Relaxed surfaces of Fe23B6 (Fm-3m)

Miller indices refer to the conventional cell with roughly a = 10.7 Å. A slab's termination, or an adsorbate's site, needn't be the most stable one. Unless it was free, the lattice is the bulk crystal's, which may come from another functional.

A (111) slab with H added as an adsorbate (12 B, 46 Fe and 1 H atoms, net moment 118.6 μB), relaxed in r2SCAN with the first 29 atoms held:
59
Lattice="7.5421 0 0 -3.7711 6.5317 0 0 0 25.0155" pbc="T T F"
Fe -1.743 3.348 5.892
Fe 1.743 3.348 5.892
Fe 0 6.367 5.892
Fe 1.505 0.869 6.073
Fe 6.037 0.869 6.073
Fe 3.771 4.794 6.073
B 0 2.308 6.489
B -1.772 5.378 6.489
B 1.772 5.378 6.489
Fe 3.771 2.177 6.758
Fe 0 4.354 7.23
Fe 0 0 8.058
Fe 2.589 0 8.192
Fe 4.954 0 8.192
Fe -1.294 2.242 8.192
Fe 1.294 2.242 8.192
Fe -2.477 4.29 8.192
Fe 2.477 4.29 8.192
Fe 3.771 2.177 9.153
Fe 0 4.354 9.709
B 2.075 1.198 9.885
B 5.467 1.198 9.885
B 3.771 4.136 9.885
Fe 0 1.488 10.284
Fe -2.483 5.788 10.284
Fe 2.483 5.788 10.284
Fe 3.771 0.127 10.54
Fe 1.995 3.202 10.54
Fe 5.547 3.202 10.54
Fe 1.996 1.156 11.975
Fe 5.544 1.158 11.973
Fe 3.771 4.224 11.978
Fe -0.001 2.864 12.238
Fe -1.296 5.099 12.222
Fe 1.294 5.098 12.219
B 3.769 0.218 12.632
B 2.073 3.156 12.64
B 5.468 3.157 12.64
Fe 0 0.002 12.817
Fe 3.77 2.176 13.387
Fe 2.463 0.058 14.313
Fe 5.085 0.063 14.298
Fe 1.29 2.111 14.337
Fe 6.255 2.117 14.335
Fe 2.597 4.357 14.329
Fe 4.952 4.359 14.335
Fe 0.007 4.372 14.412
Fe 7.536 0.009 15.317
Fe 3.772 2.203 15.782
B -2.025 5.527 16.038
B 2.006 5.523 16.02
B -0.006 2.021 16.063
Fe -1.469 3.531 16.443
Fe 1.465 3.52 16.434
Fe -0.01 6.036 16.435
Fe 1.763 1.025 16.614
Fe 5.76 1.017 16.61
Fe 3.761 4.531 16.645
H 3.995 1.05 17.225

A (111) slab with S added as an adsorbate (12 B, 46 Fe and 1 S atoms, net moment 118.9 μB), relaxed in r2SCAN with the first 29 atoms held:
59
Lattice="7.5421 0 0 -3.7711 6.5317 0 0 0 25.0155" pbc="T T F"
Fe -1.743 3.348 5.892
Fe 1.743 3.348 5.892
Fe 0 6.367 5.892
Fe 1.505 0.869 6.073
Fe 6.037 0.869 6.073
Fe 3.771 4.794 6.073
B 0 2.308 6.489
B -1.772 5.378 6.489
B 1.772 5.378 6.489
Fe 3.771 2.177 6.758
Fe 0 4.354 7.23
Fe 0 0 8.058
Fe 2.589 0 8.192
Fe 4.954 0 8.192
Fe -1.294 2.242 8.192
Fe 1.294 2.242 8.192
Fe -2.477 4.29 8.192
Fe 2.477 4.29 8.192
Fe 3.771 2.177 9.153
Fe 0 4.354 9.709
B 2.075 1.198 9.885
B 5.467 1.198 9.885
B 3.771 4.136 9.885
Fe 0 1.488 10.284
Fe -2.483 5.788 10.284
Fe 2.483 5.788 10.284
Fe 3.771 0.127 10.54
Fe 1.995 3.202 10.54
Fe 5.547 3.202 10.54
Fe 1.994 1.152 11.979
Fe 5.548 1.152 11.979
Fe 3.771 4.221 11.971
Fe 0 2.866 12.233
Fe -1.297 5.1 12.215
Fe 1.297 5.1 12.215
B 3.771 0.208 12.647
B 2.07 3.152 12.638
B 5.473 3.152 12.638
Fe 3.771 6.525 12.831
Fe 3.771 2.176 13.39
Fe 2.459 0.059 14.331
Fe 5.083 0.059 14.331
Fe 1.286 2.105 14.342
Fe 6.256 2.105 14.342
Fe 2.592 4.354 14.315
Fe 4.95 4.354 14.315
Fe 0 4.374 14.386
Fe -3.771 6.531 15.339
Fe 3.771 2.207 15.769
B -2.022 5.487 16.025
B 2.022 5.487 16.025
B 0 1.944 16.092
Fe -1.451 3.469 16.424
Fe 1.451 3.469 16.424
Fe 0 5.802 16.502
Fe 3.771 4.497 16.614
Fe 1.781 0.95 16.683
Fe 5.761 0.95 16.683
S 3.771 1.097 17.86

A (111) slab (12 B and 46 Fe atoms, net moment 118.9 μB), relaxed in r2SCAN with the first 29 atoms held:
58
Lattice="7.5421 0 0 -3.7711 6.5317 0 0 0 25.0155" pbc="T T F"
Fe -1.743 3.348 5.892
Fe 1.743 3.348 5.892
Fe 0 6.367 5.892
Fe 1.505 0.869 6.073
Fe 6.037 0.869 6.073
Fe 3.771 4.794 6.073
B 0 2.308 6.489
B -1.772 5.378 6.489
B 1.772 5.378 6.489
Fe 3.771 2.177 6.758
Fe 0 4.354 7.23
Fe 0 0 8.058
Fe 2.589 0 8.192
Fe 4.954 0 8.192
Fe -1.294 2.242 8.192
Fe 1.294 2.242 8.192
Fe -2.477 4.29 8.192
Fe 2.477 4.29 8.192
Fe 3.771 2.177 9.153
Fe 0 4.354 9.709
B 2.075 1.198 9.885
B 5.467 1.198 9.885
B 3.771 4.136 9.885
Fe 0 1.488 10.284
Fe -2.483 5.788 10.284
Fe 2.483 5.788 10.284
Fe 3.771 0.127 10.54
Fe 1.995 3.202 10.54
Fe 5.547 3.202 10.54
Fe 1.991 1.151 11.976
Fe 5.551 1.151 11.976
Fe 3.771 4.228 11.976
Fe 0 2.87 12.233
Fe -1.29 5.098 12.231
Fe 1.29 5.098 12.231
B 3.771 0.22 12.629
B 2.075 3.156 12.631
B 5.467 3.156 12.631
Fe 3.771 6.528 12.806
Fe 3.771 2.176 13.36
Fe 2.476 0.062 14.321
Fe 5.066 0.062 14.321
Fe 1.296 2.112 14.323
Fe 6.246 2.112 14.323
Fe 2.589 4.351 14.324
Fe 4.953 4.351 14.324
Fe 0 4.353 14.451
Fe 0 0.002 15.282
Fe 3.771 2.184 15.756
B 0 2.048 16.028
B -1.998 5.51 16.025
B 1.998 5.51 16.025
Fe -1.502 3.488 16.439
Fe 1.502 3.488 16.439
Fe 0 6.092 16.437
Fe 1.742 1.008 16.623
Fe 5.8 1.008 16.623
Fe 3.771 4.524 16.625
